Relaxed structures: P-43m Cu3NbS4(100) on P63mc GaN(11-20)

2 cells of Cu3NbS4(100) on 2 of GaN(11-20), with [011] along [1-101]; the film is strained by +1.2% and −4.9% in the plane and +0.9% along its normal. The learned potential PET-MAD placed the film on the substrate, for up to three pairs of terminations. DFT then relaxed up to 6 Å on each side of the interface, with the rest of the substrate held and the rest of the film rigid, and the same atoms of each slab alone.

The interface (24 Cu, 48 Ga, 48 N, 8 Nb and 32 S atoms), relaxed in r2SCAN+rVV10:
160
Lattice="5.1828 5.512 0 -5.1828 5.512 0 0 0 53.76" pbc="T T F"
N 0.658 4.575 6.989
N -1.933 6.446 6.988
N 3.25 6.446 6.988
N 0.658 10.087 6.989
Ga -0.126 0.725 7.216
Ga -2.718 4.783 7.215
Ga 2.465 4.783 7.215
Ga -0.126 6.237 7.216
Ga -0.001 3.653 8.536
Ga -2.591 7.369 8.537
Ga 2.592 7.369 8.537
Ga -0.002 9.165 8.536
N 0.642 1.835 8.575
N -1.95 3.675 8.575
N 3.233 3.675 8.575
N 0.642 7.347 8.575
Ga -0.005 0.911 10.192
Ga -2.597 4.6 10.192
N 0.632 4.583 10.164
Ga 2.586 4.6 10.192
N -1.96 6.439 10.165
Ga -0.005 6.424 10.192
N 3.223 6.439 10.165
N 0.632 10.095 10.164
N 0.639 1.837 11.759
N -1.953 3.675 11.759
Ga 0 3.675 11.759
N 3.23 3.675 11.759
Ga -2.592 7.349 11.759
N 0.639 7.349 11.759
Ga 2.591 7.349 11.759
Ga 0 9.187 11.759
Ga 0 0.919 13.35
Ga -2.592 4.593 13.35
N 0.639 4.593 13.35
Ga 2.591 4.593 13.35
N -1.953 6.431 13.35
Ga 0 6.431 13.35
N 3.23 6.431 13.35
N 0.639 10.105 13.35
N 0.639 1.837 14.942
N -1.953 3.675 14.942
Ga 0 3.675 14.942
N 3.23 3.675 14.942
Ga -2.592 7.349 14.942
N 0.639 7.349 14.942
Ga 2.591 7.349 14.942
Ga 0 9.187 14.942
Ga 0 0.919 16.533
Ga -2.592 4.593 16.533
N 0.639 4.593 16.533
Ga 2.591 4.593 16.533
N -1.953 6.431 16.533
Ga 0 6.431 16.533
N 3.23 6.431 16.533
N 0.639 10.105 16.533
N 0.639 1.837 18.124
N -1.953 3.675 18.124
Ga 0 3.675 18.124
N 3.23 3.675 18.124
Ga -2.592 7.349 18.124
N 0.639 7.349 18.124
Ga 2.591 7.349 18.124
Ga 0 9.187 18.124
Ga 0.001 0.917 19.708
Ga -2.59 4.594 19.714
N 0.641 4.593 19.712
Ga 2.592 4.593 19.715
N -1.95 6.429 19.709
Ga 0.001 6.428 19.712
N 3.233 6.429 19.71
N 0.641 10.107 19.709
N 0.646 1.837 21.289
N -1.953 3.681 21.293
Ga -0.004 3.671 21.293
N 3.231 3.682 21.296
N 0.639 7.336 21.294
Ga -2.583 7.357 21.29
Ga 2.589 7.357 21.29
Ga 0 9.173 21.286
Ga -0.001 0.897 22.866
Ga -2.58 4.6 22.926
N 0.652 4.578 22.903
Ga 2.601 4.605 22.928
N -1.94 6.425 22.889
Ga 0.013 6.408 22.922
N 3.241 6.432 22.895
N 0.652 10.108 22.884
Ga -2.611 7.482 24.343
Ga 2.486 7.5 24.324
Ga -0.088 9.032 24.307
N 0.679 1.822 24.425
Ga -0.092 3.577 24.366
N -1.936 3.686 24.458
N 3.253 3.7 24.458
N 0.648 7.325 24.455
Cu 0.131 0.777 25.902
S 0.689 4.207 26.692
S -2.075 6.723 26.683
S 0.677 9.764 26.69
S 3.052 6.786 26.757
Nb -0.724 8.256 27.796
Cu 1.869 2.652 27.939
Nb -0.717 2.766 27.868
Cu -0.665 5.497 27.987
Cu 1.87 8.336 28.046
Cu 4.419 5.506 28.101
S 0.536 1.428 29.325
S 3.158 4.03 29.252
S -1.973 4.136 29.299
S 0.551 6.956 29.26
Cu -0.734 2.78 30.638
Cu -0.728 8.266 30.613
S 0.558 4.129 32.019
S -2.016 6.917 32.021
S 3.166 6.917 32.021
S 0.558 9.641 32.019
Nb -0.728 2.764 33.377
Cu 1.863 2.766 33.37
Cu -0.733 5.519 33.385
Cu 4.45 5.519 33.385
Nb -0.727 8.276 33.377
Cu 1.863 8.278 33.37
S 0.565 1.408 34.735
S -2.028 4.114 34.734
S 3.155 4.114 34.734
S 0.565 6.92 34.735
Cu -0.729 2.764 36.124
Cu -0.729 8.276 36.124
S 0.558 4.129 37.514
S -2.016 6.917 37.516
S 3.166 6.917 37.516
S 0.558 9.641 37.514
Nb -0.728 2.764 38.872
Cu 1.863 2.766 38.866
Cu -0.733 5.519 38.88
Cu 4.45 5.519 38.88
Nb -0.727 8.276 38.872
Cu 1.863 8.278 38.866
S 0.565 1.408 40.23
S -2.028 4.114 40.229
S 3.155 4.114 40.229
S 0.565 6.92 40.23
Cu -0.733 2.76 41.649
Cu -0.734 8.271 41.578
S -2.01 6.902 42.946
S 0.546 9.645 42.938
S 0.557 4.091 43.048
S 3.162 6.94 43.049
Cu 1.865 2.681 44.324
Cu -0.773 5.51 44.327
Cu 4.496 5.518 44.327
Nb -0.726 8.27 44.28
Cu 1.862 8.362 44.318
Nb -0.728 2.757 44.466
S 0.603 1.344 45.683
S 3.134 4.126 45.668
S -2.06 4.167 45.683
S 0.587 6.9 45.672
Cu -0.742 8.259 46.819

The strained slab of P-43m Cu3NbS4(100) alone (24 Cu, 8 Nb and 32 S atoms), relaxed in r2SCAN+rVV10:
64
Lattice="5.1828 5.512 0 -5.1828 5.512 0 0 0 33.6" pbc="T T F"
S 0.577 4.162 6.688
S -2.039 6.911 6.661
S 3.139 6.893 6.694
S 0.586 9.662 6.674
Nb -0.733 2.774 7.932
Cu 1.858 2.835 8.034
Cu -3.324 5.547 7.986
Cu -0.673 5.526 8.038
Cu 4.392 5.532 8.045
Cu 1.861 8.217 8.046
Nb -0.731 8.286 7.974
S 0.551 1.441 9.39
S -2.018 4.109 9.385
S 3.172 4.122 9.38
S 0.541 6.934 9.385
Cu -0.735 8.287 10.741
Cu -0.735 2.779 10.765
S 0.552 4.139 12.136
S -2.022 6.926 12.137
S 3.16 6.926 12.137
S 0.552 9.651 12.136
Nb -0.733 2.774 13.493
Cu 1.857 2.776 13.487
Cu -0.739 5.529 13.501
Cu 4.444 5.529 13.501
Nb -0.733 8.286 13.493
Cu 1.857 8.288 13.487
S 0.559 1.418 14.851
S -2.034 4.124 14.851
S 3.149 4.124 14.851
S 0.559 6.93 14.851
Cu -0.735 2.774 16.24
Cu -0.735 8.286 16.24
S 0.552 4.139 17.631
S -2.022 6.926 17.633
S 3.16 6.926 17.633
S 0.552 9.651 17.631
Nb -0.733 2.774 18.988
Cu 1.857 2.776 18.982
Cu -0.739 5.529 18.996
Cu 4.444 5.529 18.996
Nb -0.733 8.286 18.988
Cu 1.857 8.288 18.982
S 0.559 1.418 20.346
S -2.034 4.124 20.346
S 3.149 4.124 20.346
S 0.559 6.93 20.346
Cu -0.74 8.281 21.695
Cu -0.739 2.769 21.765
S -2.016 6.912 23.062
S 0.54 9.655 23.055
S 0.551 4.101 23.165
S 3.156 6.95 23.166
Cu 1.859 2.691 24.44
Cu -0.779 5.52 24.444
Cu 4.49 5.528 24.444
Nb -0.732 8.28 24.396
Cu 1.856 8.372 24.434
Nb -0.734 2.767 24.582
S 0.597 1.354 25.8
S 3.128 4.136 25.784
S -2.066 4.177 25.799
S 0.581 6.91 25.788
Cu -0.748 8.269 26.935
